Crystal record: Sc2AgSnN4 (P-6m2)

Sc2AgSnN4 was modelled from Sc2AgGeN4 (P-6m2; itself a randomly generated crystal) by replacing Ge by Sn.

PBEsol: plane-wave DFT (Quantum ESPRESSO), gave the structure
PET-MAD-S 1.6: machine-learned potential, relaxed for itself

Computing times, on virtual CPUs of a shared server
Method | k-points | One run
PBEsol (Quantum ESPRESSO) | 12×12×4 | 1.7 min on 8 CPUs
SCAN (VASP) | 12×12×4 | not given
PET-MAD-S 1.6 | n/a | under 1 s on 1 CPU
One run is the wall time to compute the 8-atom cell from scratch, at fixed geometry with those k-points, plus any analysis of its bands, orbitals and charges, which differs between methods.

The density of states is a broadened average over interpolated bands, and can be 20% or more from the value at the Fermi level itself.

The crystal is hexagonal (P-6m2). Its primitive cell in extended XYZ format, in Å:
8
Lattice="3.6614 0 0 -1.8307 3.1708 0 0 0 9.4112" pbc="T T T"
N 0 2.114 0
N 1.831 1.057 2.167
N 0 2.114 4.706
N 1.831 1.057 7.245
Sc 0 2.114 2.536
Sc 0 2.114 6.875
Sn 1.831 1.057 0
Ag 1.831 1.057 4.706

Method | Formation energy (eV/atom) | Volume per atom (Å³) | Bulk modulus (GPa) | Density of states at E_F (states/eV per atom)
PBEsol | −0.629 | 13.66 | n/a | 0.29
PET-MAD-S 1.6 | −0.699 | 13.82 | 153 | n/a

It has no band gap in PBEsol, and the states at the Fermi level are mainly N p and Ag d.

At 0 K, PET-MAD-S 1.6 finds no imaginary vibration in a supercell of 32 atoms.